Relaxed crystal structures

Mn(AsF6)2 (I-42d), relaxed in r2SCAN+U:
{"group": "I-42d", "cell": {"a": 7.494, "c": 15.307}, "sites": [["Mn", "4a", 0, 0, 0], ["As", "8c", 0, 0, 0.2187], ["F", "16e", 0.0407, 0.1514, 0.8671], ["F", "16e", 0.0447, 0.1604, 0.7067], ["F", "16e", 0.0637, 0.2287, 0.2159]]}

MgF2 (Pnma), no spin, relaxed in r2SCAN+U:
{"group": "Pbnm", "cell": {"a": 4.737, "b": 9.634, "c": 3.054}, "sites": [["Mg", "4c", -0.0676, 0.8656, 0.25], ["F", "4c", 0.882, 0.2338, 0.25], ["F", "4c", 0.2129, 0.0231, 0.25]]}

Mn5F16 (P-1), relaxed in r2SCAN+U:
{"group": "P-1", "cell": {"a": 7.384, "b": 7.199, "c": 5.662, "alpha": 106.74, "beta": 107.54, "gamma": 81.05}, "sites": [["Mn", "1b", 0, 0, 0.5], ["Mn", "2i", 0.7419, 0.7354, -0.0262], ["Mn", "2i", 0.7449, 0.2446, -0.0113], ["F", "2i", 0.0418, 0.7922, 0.1418], ["F", "2i", 0.4542, 0.7252, 0.8746], ["F", "2i", 0.7217, 0.9793, 0.8656], ["F", "2i", 0.7832, 0.5046, 0.112], ["F", "2i", 0.7418, 0.886, 0.2987], ["F", "2i", 0.7712, 0.5971, 0.6809], ["F", "2i", 0.9089, 0.2014, 0.2887], ["F", "2i", 0.5975, 0.2784, 0.7]]}

MnF4 (P-1), relaxed in r2SCAN+U:
{"group": "P-1", "cell": {"a": 10.645, "b": 9.007, "c": 5.642, "alpha": 89.83, "beta": 59.11, "gamma": 90.3}, "sites": [["Mn", "1b", 0, 0, 0.5], ["Mn", "1d", 0.5, 0, 0], ["Mn", "1c", 0, 0.5, 0], ["Mn", "1e", 0.5, 0.5, 0], ["Mn", "2i", 0.2502, 0.2482, 0.9839], ["Mn", "2i", 0.2475, 0.7493, 0.0206], ["F", "2i", 0.0904, 0.8817, 0.1812], ["F", "2i", 0.0928, 0.9084, 0.6348], ["F", "2i", 0.5921, 0.8833, 0.1401], ["F", "2i", 0.4138, 0.0991, 0.3057], ["F", "2i", 0.0923, 0.3788, 0.1366], ["F", "2i", 0.9095, 0.5913, 0.314], ["F", "2i", 0.5922, 0.379, 0.1377], ["F", "2i", 0.4142, 0.5943, 0.3116], ["F", "2i", 0.3432, 0.8656, 0.1536], ["F", "2i", 0.1549, 0.6356, 0.874], ["F", "2i", 0.1643, 0.6432, 0.3206], ["F", "2i", 0.3274, 0.8518, 0.7167], ["F", "2i", 0.342, 0.3674, 0.1393], ["F", "2i", 0.3412, 0.351, 0.6889], ["F", "2i", 0.152, 0.1391, 0.3299], ["F", "2i", 0.1672, 0.1352, 0.8633]]}

MnF4 (I41/a), relaxed in HSE06:
{"group": "I4_1/a", "origin": 1, "cell": {"a": 12.556, "c": 6.721}, "sites": [["Mn", "16f", 0.1347, 0.119, 0.1275], ["F", "16f", 0.0254, 0.1368, 0.9264], ["F", "16f", 0.2352, 0.1356, 0.9079], ["F", "16f", 0.037, 0.1044, 0.2983], ["F", "16f", 0.236, 0.107, 0.2915]]}

MnF4 (P-1), relaxed in HSE06:
{"group": "P-1", "cell": {"a": 10.629, "b": 9.202, "c": 6.12, "alpha": 89.46, "beta": 58.2, "gamma": 90.49}, "sites": [["Mn", "1b", 0, 0, 0.5], ["Mn", "1d", 0.5, 0, 0], ["Mn", "1c", 0, 0.5, 0], ["Mn", "1e", 0.5, 0.5, 0], ["Mn", "2i", 0.2469, 0.2457, 0.9913], ["Mn", "2i", 0.2422, 0.7501, 0.0436], ["F", "2i", 0.0915, 0.886, 0.203], ["F", "2i", 0.1083, 0.9264, 0.6037], ["F", "2i", 0.6031, 0.8903, 0.1095], ["F", "2i", 0.412, 0.0885, 0.2887], ["F", "2i", 0.0962, 0.3812, 0.1164], ["F", "2i", 0.895, 0.5687, 0.304], ["F", "2i", 0.6016, 0.3803, 0.1055], ["F", "2i", 0.4114, 0.5775, 0.2987], ["F", "2i", 0.3502, 0.8586, 0.1446], ["F", "2i", 0.142, 0.6442, 0.9194], ["F", "2i", 0.1564, 0.6492, 0.3247], ["F", "2i", 0.3211, 0.8476, 0.7596], ["F", "2i", 0.3466, 0.3634, 0.1189], ["F", "2i", 0.3462, 0.3346, 0.7069], ["F", "2i", 0.1404, 0.147, 0.3242], ["F", "2i", 0.1572, 0.1373, 0.8946]]}

MnF4 (P-1), relaxed in r2SCAN+U:
{"group": "P-1", "cell": {"a": 10.441, "b": 7.001, "c": 5.748, "alpha": 66.04, "beta": 74.04, "gamma": 99.37}, "sites": [["Mn", "1b", 0, 0, 0.5], ["Mn", "1c", 0, 0.5, 0], ["Mn", "2i", 0.3334, 0.1741, 0.9794], ["Mn", "2i", 0.3365, 0.6769, -0.0126], ["F", "2i", 0.9837, 0.201, 0.1812], ["F", "2i", 0.0036, 0.1882, 0.6244], ["F", "2i", 0.14, 0.5666, 0.1242], ["F", "2i", 0.8755, 0.4689, 0.2947], ["F", "2i", 0.4706, 0.2097, 0.1412], ["F", "2i", 0.4661, 0.2346, 0.6852], ["F", "2i", 0.1949, 0.1082, 0.3254], ["F", "2i", 0.2039, 0.1389, 0.8613], ["F", "2i", 0.318, 0.8761, 0.1273], ["F", "2i", 0.3526, 0.4737, 0.8558], ["F", "2i", 0.3327, 0.486, 0.3002], ["F", "2i", 0.3358, 0.8624, 0.676]]}

Mn(AsF6)F2 (C2/m), relaxed in r2SCAN+U:
{"group": "C2/m", "cell": {"a": 9.701, "b": 5.549, "c": 4.703, "beta": 90.51}, "sites": [["Mn", "2a", 0, 0, 0], ["As", "2d", 0, 0.5, 0.5], ["F", "4i", 0.1585, 0, 0.1799], ["F", "4i", 0.3531, 0, 0.6892], ["F", "8j", 0.07, 0.2741, 0.7272]]}

MnF4 (P-1), relaxed in r2SCAN+U:
{"group": "P-1", "cell": {"a": 24.06, "b": 6.975, "c": 5.674, "alpha": 66.84, "beta": 70.04, "gamma": 88.98}, "sites": [["Mn", "1b", 0, 0, 0.5], ["Mn", "1c", 0, 0.5, 0], ["Mn", "2i", 0.1421, 0.0825, 0.9852], ["Mn", "2i", 0.1427, 0.5843, 0.996], ["Mn", "2i", 0.2839, 0.1476, 0.0098], ["Mn", "2i", 0.2852, 0.6482, 0.0062], ["Mn", "2i", 0.4281, 0.2156, 0.0031], ["Mn", "2i", 0.4283, 0.716, 0.0029], ["F", "2i", 0.992, 0.2059, 0.1821], ["F", "2i", -0.0005, 0.1857, 0.6331], ["F", "2i", 0.0595, 0.5227, 0.1336], ["F", "2i", 0.9471, 0.5078, 0.2924], ["F", "2i", 0.2017, 0.0789, 0.1463], ["F", "2i", 0.1976, 0.0986, 0.6929], ["F", "2i", 0.0829, 0.0607, 0.3295], ["F", "2i", 0.0865, 0.0844, 0.8636], ["F", "2i", 0.1342, 0.7891, 0.138], ["F", "2i", 0.1511, 0.3765, 0.8601], ["F", "2i", 0.144, 0.3987, 0.3053], ["F", "2i", 0.1406, 0.7663, 0.686], ["F", "2i", 0.2749, 0.3539, 0.1492], ["F", "2i", 0.2944, 0.9423, 0.8671], ["F", "2i", 0.2873, 0.9661, 0.3172], ["F", "2i", 0.282, 0.3303, 0.6999], ["F", "2i", 0.3451, 0.6411, 0.148], ["F", "2i", 0.2253, 0.6541, 0.8606], ["F", "2i", 0.2322, 0.6326, 0.3129], ["F", "2i", 0.3374, 0.6628, 0.6989], ["F", "2i", 0.4889, 0.2089, 0.1418], ["F", "2i", 0.3674, 0.2216, 0.8661], ["F", "2i", 0.3764, 0.201, 0.3121], ["F", "2i", 0.48, 0.2302, 0.6948], ["F", "2i", 0.4182, 0.9211, 0.1447], ["F", "2i", 0.4381, 0.5104, 0.862], ["F", "2i", 0.4317, 0.5348, 0.3099], ["F", "2i", 0.4246, 0.897, 0.6964]]}

MnF4 (P-1), relaxed in r2SCAN+U:
{"group": "P-1", "cell": {"a": 20.892, "b": 6.978, "c": 5.689, "alpha": 66.67, "beta": 66.62, "gamma": 80.66}, "sites": [["Mn", "1b", 0, 0, 0.5], ["Mn", "1c", 0, 0.5, 0], ["Mn", "2i", 0.166, 0.0115, 0.9835], ["Mn", "2i", 0.1667, 0.513, 0.9943], ["Mn", "2i", 0.3317, 0.0049, 0.0069], ["Mn", "2i", 0.333, 0.5051, 0.0032], ["Mn", "1d", 0.5, 0, 0], ["Mn", "1e", 0.5, 0.5, 0], ["F", "2i", 0.9907, 0.2098, 0.1822], ["F", "2i", 0.9998, 0.1862, 0.6315], ["F", "2i", 0.0695, 0.4933, 0.1323], ["F", "2i", 0.9382, 0.5338, 0.2926], ["F", "2i", 0.2355, 0.9779, 0.1435], ["F", "2i", 0.2309, 0.0007, 0.6906], ["F", "2i", 0.0969, 0.0186, 0.3283], ["F", "2i", 0.1011, 0.0413, 0.8631], ["F", "2i", 0.1569, 0.7217, 0.1359], ["F", "2i", 0.1765, 0.3012, 0.8588], ["F", "2i", 0.168, 0.3261, 0.3035], ["F", "2i", 0.1645, 0.6966, 0.6844], ["F", "2i", 0.3212, 0.2155, 0.146], ["F", "2i", 0.3438, 0.7947, 0.8644], ["F", "2i", 0.3352, 0.821, 0.3144], ["F", "2i", 0.3297, 0.1894, 0.6971], ["F", "2i", 0.4029, 0.4681, 0.1447], ["F", "2i", 0.2633, 0.541, 0.8583], ["F", "2i", 0.271, 0.5151, 0.3103], ["F", "2i", 0.3943, 0.4943, 0.6959], ["F", "2i", 0.4291, 0.0362, 0.8634], ["F", "2i", 0.4393, 0.0101, 0.309], ["F", "2i", 0.4887, 0.7098, 0.1409], ["F", "2i", 0.5036, 0.3162, 0.307]]}
